Relaxed structures from a DFT study of O on C's site at the Si core of the 30° Shockley partial in SiC (F-43m)

They can include metastable forms and reference structures, such as a clean host or a free molecule. Learned potentials proposed many of the starting structures, and made any amorphous part.

Carriers that the clean core traps (288 C and 288 Si atoms, charge -2), relaxed in r2SCAN:
576
Lattice="16.4965 -15.1155 0.7512 15.6266 15.1155 -0.6638 0 0 12.3218" pbc="T T T"
C 9.608 7.23 -0.275
Si 20.337 5.346 -0.17
C 20.321 7.226 -0.174
Si 11.402 7.854 -0.192
Si 22.09 7.86 -0.228
C 11.424 9.75 -0.171
Si 13.27 2.825 -0.094
C 13.222 4.711 -0.147
C 18.571 4.714 -0.129
Si 15 5.337 -0.126
C 14.986 7.225 -0.136
Si 16.764 7.849 -0.131
C 16.771 9.737 -0.106
Si 13.217 10.37 -0.11
Si 18.547 10.361 -0.123
C 18.568 12.247 -0.07
Si 11.668 0.3 0.043
C 13.268 12.263 -0.038
Si 15.066 12.897 -0.018
C 9.974 -0.365 0.117
C 13.501 -2.837 0.169
Si 9.991 -2.251 0.232
Si 20.63 -2.188 0.177
C 22.52 -5.334 0.316
C 24.322 -2.76 0.332
Si 8.253 -4.814 0.369
Si 24.312 -4.68 0.386
C 8.273 -2.994 0.364
C 6.463 -5.391 0.454
Si 4.706 -2.234 0.549
Si 26.146 -2.174 0.651
C 4.734 -0.338 0.66
Si 3.049 0.319 0.746
C 31.683 -0.321 0.845
Si 29.928 0.317 0.897
C 3.237 2.21 0.917
C 26.304 -0.284 0.952
Si 5.061 2.822 0.978
Si 26.522 2.895 1.136
C 5.1 4.714 1.06
C 26.545 4.767 1.169
Si 6.909 5.32 1.189
Si 8.711 7.871 1.24
C 7.368 -0.5 1.264
C 8.785 2.146 1.319
C 24.752 2.347 1.255
C 10.525 4.702 1.326
Si 22.993 5.387 1.286
C 22.983 7.256 1.295
Si 10.569 2.809 1.385
Si 21.269 2.843 1.397
C 15.902 4.711 1.422
C 21.234 4.729 1.362
Si 12.315 5.332 1.378
Si 17.676 5.336 1.412
C 12.303 7.226 1.362
C 17.656 7.223 1.404
Si 14.092 7.849 1.402
Si 19.431 7.848 1.377
C 14.105 9.742 1.43
C 19.43 9.73 1.399
Si 15.891 10.367 1.446
C 23.086 -0.31 1.488
Si 19.6 0.317 1.547
C 14.179 2.195 1.47
C 19.514 2.205 1.46
Si 15.951 2.822 1.47
C 15.933 12.259 1.509
Si 17.72 12.894 1.498
C 12.525 -0.325 1.621
C 17.844 -0.319 1.581
Si 9.005 0.27 1.573
Si 14.282 0.308 1.583
Si 24.725 0.526 1.591
C 14.402 -12.902 1.693
Si 16.186 -12.271 1.674
C 16.232 -10.382 1.733
Si 18.02 -9.753 1.745
Si 16.224 -4.719 1.742
C 16.174 -2.835 1.69
Si 12.614 -2.209 1.71
Si 17.945 -2.205 1.684
Si 12.691 -9.735 1.781
C 12.691 -7.856 1.8
C 18.033 -7.865 1.768
Si 14.468 -7.229 1.769
Si 19.824 -7.238 1.803
C 14.448 -5.347 1.757
C 19.813 -5.348 1.782
Si 10.891 -4.733 1.82
Si 21.601 -4.714 1.829
C 10.856 -2.853 1.784
C 21.557 -2.824 1.762
Si 7.361 -2.302 1.844
Si 23.334 -2.162 1.785
C 23.416 -7.885 1.919
Si 9.136 -7.246 1.898
C 9.124 -5.378 1.912
C 25.22 -5.33 1.963
Si 5.576 -4.764 2.01
C 5.589 -2.892 2.039
Si 27.025 -4.729 2.109
Si 5.798 0.275 2.117
C 27.065 -2.833 2.186
Si 28.881 -2.217 2.261
C 2.189 -0.326 2.279
Si 0.442 0.316 2.328
C 29.029 -0.321 2.415
Si 27.295 0.324 2.503
C 5.988 2.153 2.509
C 27.379 2.226 2.645
Si 25.66 5.387 2.732
Si 7.818 2.747 2.782
Si 23.888 2.947 2.823
C 7.813 4.665 2.764
C 23.876 4.8 2.814
Si 9.606 5.322 2.839
C 9.608 7.229 2.806
C 22.163 2.225 2.937
C 13.219 4.708 2.934
Si 20.339 5.349 2.91
C 14.987 7.225 2.944
C 20.323 7.231 2.906
Si 11.401 7.855 2.889
Si 16.766 7.851 2.949
Si 22.093 7.868 2.852
C 11.421 9.753 2.91
Si 22.219 0.332 3.037
C 11.482 2.184 2.966
C 16.855 2.198 3.02
Si 13.264 2.82 2.989
Si 18.615 2.83 2.995
C 18.573 4.716 2.951
Si 14.999 5.335 2.955
C 16.777 9.741 2.974
Si 13.214 10.371 2.972
Si 18.557 10.366 2.957
C 13.259 12.265 3.045
C 18.6 12.258 3.009
C 15.191 -0.321 3.127
C 20.485 -0.31 3.114
Si 11.586 0.303 3.135
Si 16.942 0.311 3.107
Si 15.056 12.897 3.064
C 17.06 -12.904 3.203
Si 18.857 -12.274 3.215
C 13.512 -2.841 3.249
C 18.855 -2.834 3.248
Si 15.272 -2.204 3.218
C 9.791 -0.343 3.217
Si 13.529 -12.264 3.253
C 13.567 -10.376 3.305
C 18.906 -10.384 3.286
Si 20.703 -9.761 3.341
Si 15.347 -9.747 3.283
C 15.355 -7.862 3.305
Si 17.137 -7.232 3.305
C 11.786 -5.358 3.345
C 17.122 -5.348 3.29
Si 13.554 -4.72 3.298
Si 18.901 -4.718 3.305
Si 9.946 -2.217 3.317
Si 20.626 -2.194 3.263
C 10.032 -7.865 3.412
C 20.722 -7.867 3.357
Si 11.803 -7.233 3.353
Si 22.516 -7.237 3.431
C 22.522 -5.33 3.396
C 24.331 -2.75 3.409
C 6.455 -5.373 3.535
Si 8.218 -4.733 3.456
Si 24.315 -4.677 3.465
C 8.179 -2.817 3.456
Si 4.768 -2.243 3.626
Si 26.176 -2.186 3.729
C 4.946 -0.35 3.717
Si 3.147 0.304 3.809
C 31.655 -0.322 3.93
C 26.42 -0.316 4.045
Si 29.906 0.318 3.987
Si 24.772 0.525 3.955
C 3.261 2.198 3.99
Si 5.076 2.811 4.051
C 5.106 4.708 4.133
Si 26.536 2.903 4.221
C 24.781 2.342 4.34
C 26.551 4.772 4.251
Si 6.911 5.319 4.266
Si 8.71 7.872 4.32
C 8.751 2.127 4.418
C 10.517 4.693 4.409
C 21.232 4.73 4.442
Si 22.991 5.39 4.372
C 12.301 7.223 4.442
C 22.982 7.257 4.375
C 14.181 2.195 4.548
C 19.51 2.205 4.541
Si 10.555 2.795 4.472
Si 15.953 2.822 4.549
Si 21.265 2.845 4.481
C 15.902 4.71 4.502
Si 12.312 5.327 4.459
Si 17.676 5.336 4.492
C 17.656 7.222 4.485
Si 14.091 7.847 4.482
Si 19.43 7.847 4.458
C 14.105 9.74 4.508
C 19.427 9.728 4.483
Si 15.892 10.367 4.524
C 23.196 -0.274 4.594
Si 14.286 0.307 4.645
Si 19.588 0.317 4.637
C 15.935 12.259 4.583
Si 17.722 12.895 4.569
C 12.531 -0.328 4.669
C 17.836 -0.319 4.665
C 14.395 -12.901 4.775
Si 16.181 -12.269 4.755
C 16.23 -10.38 4.814
Si 18.019 -9.75 4.826
C 18.033 -7.861 4.849
C 14.448 -5.347 4.84
Si 16.224 -4.719 4.824
C 10.857 -2.858 4.839
C 16.173 -2.835 4.773
C 21.574 -2.81 4.842
Si 12.614 -2.213 4.777
Si 17.942 -2.205 4.767
Si 8.933 0.262 4.825
Si 12.695 -9.732 4.863
C 12.693 -7.854 4.883
Si 14.469 -7.228 4.851
Si 19.825 -7.235 4.884
C 19.816 -5.343 4.863
Si 10.892 -4.736 4.887
Si 21.607 -4.706 4.909
Si 23.362 -2.144 4.872
C 23.417 -7.886 4.997
Si 9.136 -7.248 4.96
C 9.126 -5.382 4.958
C 25.219 -5.33 5.044
Si 5.573 -4.769 5.102
Si 7.338 -2.295 5.106
Si 27.023 -4.729 5.195
C 5.576 -2.902 5.152
C 27.06 -2.834 5.28
C 2.201 -0.324 5.323
Si 28.875 -2.211 5.35
Si 0.45 0.316 5.384
Si 5.721 0.292 5.37
C 29.006 -0.315 5.518
Si 27.249 0.337 5.603
C 5.955 2.177 5.608
C 7.339 -0.489 5.684
C 27.378 2.231 5.732
C 7.808 4.673 5.846
Si 25.655 5.389 5.812
Si 7.799 2.762 5.873
Si 23.893 2.906 5.892
C 23.88 4.779 5.889
Si 9.604 5.324 5.92
C 9.608 7.23 5.886
Si 22.09 7.86 5.933
C 11.498 2.185 6.045
C 22.159 2.227 6.013
C 13.222 4.711 6.014
C 18.571 4.714 6.032
Si 15 5.337 6.035
Si 20.337 5.346 5.991
C 14.986 7.225 6.025
C 20.321 7.226 5.987
Si 16.764 7.849 6.029
Si 11.402 7.854 5.969
C 11.424 9.75 5.989
Si 18.547 10.361 6.038
Si 22.253 0.343 6.1
C 16.852 2.197 6.102
Si 13.27 2.825 6.067
Si 18.613 2.83 6.076
C 16.771 9.737 6.055
Si 13.217 10.37 6.051
C 18.568 12.247 6.091
C 13.268 12.263 6.123
Si 15.066 12.897 6.142
C 15.174 -0.321 6.21
C 20.502 -0.304 6.178
Si 11.668 0.3 6.204
Si 16.933 0.311 6.189
C 17.063 -12.905 6.277
Si 13.527 -12.265 6.338
Si 18.861 -12.274 6.29
C 13.502 -2.837 6.33
C 18.858 -2.832 6.327
Si 15.265 -2.203 6.299
Si 20.63 -2.188 6.338
C 9.974 -0.365 6.278
C 13.568 -10.376 6.387
C 18.908 -10.385 6.361
Si 20.705 -9.765 6.417
Si 15.347 -9.747 6.365
C 15.357 -7.862 6.386
C 20.723 -7.87 6.436
Si 11.799 -7.229 6.434
Si 17.137 -7.232 6.386
C 11.777 -5.351 6.426
C 17.123 -5.348 6.371
Si 13.548 -4.718 6.379
Si 18.903 -4.716 6.385
Si 9.991 -2.251 6.393
C 10.023 -7.852 6.493
Si 22.516 -7.239 6.51
C 22.52 -5.334 6.477
Si 8.253 -4.814 6.53
Si 24.312 -4.68 6.547
C 8.273 -2.994 6.525
C 24.322 -2.76 6.493
C 6.463 -5.391 6.615
Si 4.706 -2.234 6.71
Si 26.146 -2.174 6.812
C 4.734 -0.338 6.821
Si 3.049 0.319 6.907
C 31.683 -0.321 7.005
C 26.304 -0.284 7.113
Si 29.928 0.318 7.057
C 3.237 2.21 7.077
Si 5.061 2.822 7.139
C 5.1 4.714 7.221
Si 26.522 2.895 7.297
C 26.545 4.767 7.33
Si 6.909 5.32 7.35
C 7.368 -0.5 7.425
C 24.752 2.347 7.416
Si 22.993 5.387 7.446
Si 8.711 7.871 7.401
C 8.785 2.146 7.48
Si 10.569 2.809 7.546
C 10.525 4.702 7.487
C 21.234 4.729 7.523
Si 12.315 5.332 7.539
C 12.303 7.226 7.523
C 22.983 7.256 7.456
Si 19.431 7.848 7.538
C 23.086 -0.31 7.649
C 14.179 2.195 7.631
C 19.514 2.205 7.621
Si 15.951 2.822 7.631
Si 21.269 2.843 7.558
C 15.902 4.711 7.583
Si 17.676 5.336 7.573
C 17.656 7.223 7.565
Si 14.092 7.849 7.563
C 14.105 9.742 7.591
C 19.43 9.73 7.56
Si 15.891 10.367 7.607
C 17.844 -0.319 7.742
Si 9.005 0.27 7.734
Si 14.282 0.308 7.743
Si 19.599 0.317 7.708
C 15.933 12.259 7.67
Si 17.72 12.894 7.659
Si 16.186 -12.27 7.835
Si 17.945 -2.205 7.845
C 12.525 -0.325 7.782
Si 24.725 0.527 7.751
C 14.402 -12.902 7.854
C 16.232 -10.382 7.894
Si 18.02 -9.753 7.906
Si 12.691 -9.735 7.942
C 18.033 -7.865 7.929
Si 14.468 -7.229 7.93
C 14.448 -5.347 7.918
C 19.813 -5.348 7.943
Si 16.224 -4.719 7.902
C 10.856 -2.853 7.945
C 16.174 -2.835 7.851
C 21.557 -2.824 7.923
Si 12.614 -2.209 7.87
Si 23.334 -2.162 7.946
C 12.692 -7.856 7.961
Si 19.824 -7.238 7.964
Si 10.891 -4.733 7.981
Si 21.6 -4.714 7.99
Si 7.361 -2.302 8.005
C 23.416 -7.885 8.079
Si 9.136 -7.246 8.059
C 9.124 -5.378 8.073
C 25.22 -5.33 8.124
Si 5.576 -4.764 8.171
C 5.589 -2.892 8.2
Si 27.025 -4.729 8.27
C 27.065 -2.833 8.347
Si 5.798 0.275 8.278
Si 28.882 -2.217 8.422
C 2.189 -0.326 8.44
Si 0.442 0.316 8.489
C 29.03 -0.321 8.576
Si 27.295 0.324 8.663
C 5.988 2.153 8.67
C 27.379 2.226 8.806
Si 7.818 2.747 8.943
C 7.813 4.665 8.925
Si 25.66 5.387 8.893
Si 23.888 2.947 8.984
C 23.876 4.8 8.975
Si 9.606 5.322 9
C 9.608 7.229 8.967
Si 11.401 7.855 9.05
Si 22.093 7.868 9.013
C 11.482 2.184 9.127
C 22.163 2.226 9.098
Si 13.264 2.82 9.15
C 13.219 4.708 9.095
C 18.573 4.716 9.112
Si 14.999 5.335 9.116
Si 20.339 5.349 9.071
C 14.987 7.225 9.105
C 20.323 7.231 9.067
Si 16.766 7.851 9.11
C 16.777 9.741 9.135
C 11.421 9.752 9.071
Si 13.214 10.371 9.133
Si 18.557 10.366 9.118
Si 22.219 0.332 9.198
C 16.855 2.198 9.181
Si 18.615 2.831 9.156
C 13.259 12.264 9.206
C 18.6 12.258 9.17
Si 15.056 12.897 9.225
C 15.191 -0.321 9.288
C 20.485 -0.31 9.275
Si 11.586 0.303 9.296
Si 16.942 0.311 9.268
C 17.06 -12.904 9.364
Si 13.529 -12.264 9.414
Si 18.857 -12.274 9.376
C 18.906 -10.384 9.447
Si 15.347 -9.747 9.444
C 13.512 -2.841 9.41
C 18.855 -2.834 9.409
Si 15.272 -2.204 9.379
Si 20.626 -2.194 9.424
C 9.791 -0.343 9.378
C 13.567 -10.376 9.466
Si 20.703 -9.761 9.502
C 15.355 -7.862 9.466
C 20.722 -7.867 9.518
Si 11.803 -7.233 9.513
Si 17.137 -7.232 9.466
C 11.786 -5.358 9.506
C 17.122 -5.348 9.451
Si 13.554 -4.72 9.459
Si 18.901 -4.718 9.466
Si 9.946 -2.217 9.478
C 10.032 -7.865 9.573
Si 22.516 -7.237 9.592
C 22.522 -5.33 9.557
Si 8.218 -4.733 9.616
Si 24.315 -4.677 9.626
C 8.179 -2.817 9.617
C 24.331 -2.75 9.57
C 6.455 -5.373 9.696
Si 4.768 -2.243 9.786
Si 26.176 -2.186 9.89
C 4.946 -0.35 9.878
Si 3.147 0.304 9.97
C 31.655 -0.322 10.091
Si 29.906 0.318 10.148
Si 24.771 0.525 10.115
C 26.42 -0.316 10.206
C 3.261 2.198 10.151
Si 5.076 2.811 10.212
C 5.106 4.708 10.294
Si 26.536 2.903 10.382
C 26.551 4.772 10.412
Si 6.911 5.319 10.427
C 24.781 2.341 10.501
Si 22.991 5.39 10.533
C 22.982 7.257 10.536
Si 8.71 7.872 10.481
C 8.751 2.127 10.579
Si 10.555 2.795 10.633
Si 21.265 2.845 10.642
C 10.517 4.693 10.57
C 21.232 4.73 10.603
Si 12.312 5.327 10.62
C 12.301 7.223 10.602
C 17.656 7.222 10.646
Si 14.091 7.847 10.643
Si 19.43 7.847 10.619
C 19.427 9.728 10.644
C 14.181 2.195 10.709
C 19.51 2.205 10.702
Si 15.953 2.822 10.71
C 15.902 4.71 10.663
Si 17.676 5.336 10.653
C 14.105 9.74 10.669
Si 15.892 10.367 10.685
C 15.935 12.259 10.744
Si 17.722 12.895 10.73
C 12.532 -0.328 10.83
C 17.836 -0.319 10.826
C 23.196 -0.274 10.755
Si 14.286 0.307 10.805
Si 19.588 0.317 10.798
C 14.395 -12.901 10.936
Si 16.181 -12.269 10.916
C 16.173 -2.835 10.934
Si 12.614 -2.213 10.938
Si 17.942 -2.205 10.928
C 16.23 -10.38 10.975
Si 12.695 -9.732 11.024
Si 18.019 -9.75 10.987
C 12.693 -7.854 11.044
C 18.033 -7.861 11.01
Si 14.469 -7.228 11.012
Si 19.825 -7.235 11.044
C 14.447 -5.347 11
C 19.816 -5.343 11.024
Si 10.892 -4.736 11.048
Si 16.224 -4.719 10.985
C 10.857 -2.858 11
C 21.574 -2.81 11.003
Si 23.362 -2.144 11.033
Si 8.933 0.262 10.986
Si 9.136 -7.248 11.121
C 9.126 -5.382 11.119
Si 21.607 -4.706 11.07
C 23.417 -7.886 11.158
C 25.219 -5.33 11.205
Si 5.573 -4.769 11.263
C 5.576 -2.902 11.313
Si 7.338 -2.295 11.267
Si 27.023 -4.729 11.356
C 27.06 -2.834 11.441
Si 28.875 -2.211 11.511
C 2.201 -0.324 11.484
Si 0.45 0.316 11.545
Si 5.721 0.292 11.531
C 29.006 -0.315 11.679
C 7.339 -0.489 11.845
Si 27.249 0.336 11.764
C 5.955 2.177 11.769
C 27.378 2.231 11.892
Si 7.799 2.762 12.034
C 7.808 4.673 12.006
Si 25.655 5.389 11.973
Si 23.893 2.906 12.053
C 23.88 4.779 12.05
Si 9.604 5.324 12.081
C 11.498 2.185 12.205
C 22.159 2.226 12.174
Si 18.613 2.829 12.237
C 20.502 -0.304 12.339
Si 22.253 0.343 12.261
C 16.852 2.197 12.263
C 17.063 -12.905 12.438
C 15.174 -0.32 12.371
Si 16.933 0.311 12.35
Si 13.527 -12.265 12.498
Si 18.861 -12.274 12.451
C 13.568 -10.376 12.548
C 18.908 -10.385 12.522
Si 15.347 -9.747 12.526
C 15.357 -7.862 12.547
Si 17.137 -7.232 12.547
C 17.123 -5.348 12.532
Si 13.548 -4.718 12.539
Si 18.903 -4.716 12.546
C 18.858 -2.832 12.488
Si 15.265 -2.203 12.46
Si 20.705 -9.765 12.578
C 20.723 -7.87 12.597
Si 11.799 -7.229 12.595
C 11.777 -5.351 12.587
C 10.023 -7.852 12.653
Si 22.516 -7.239 12.671
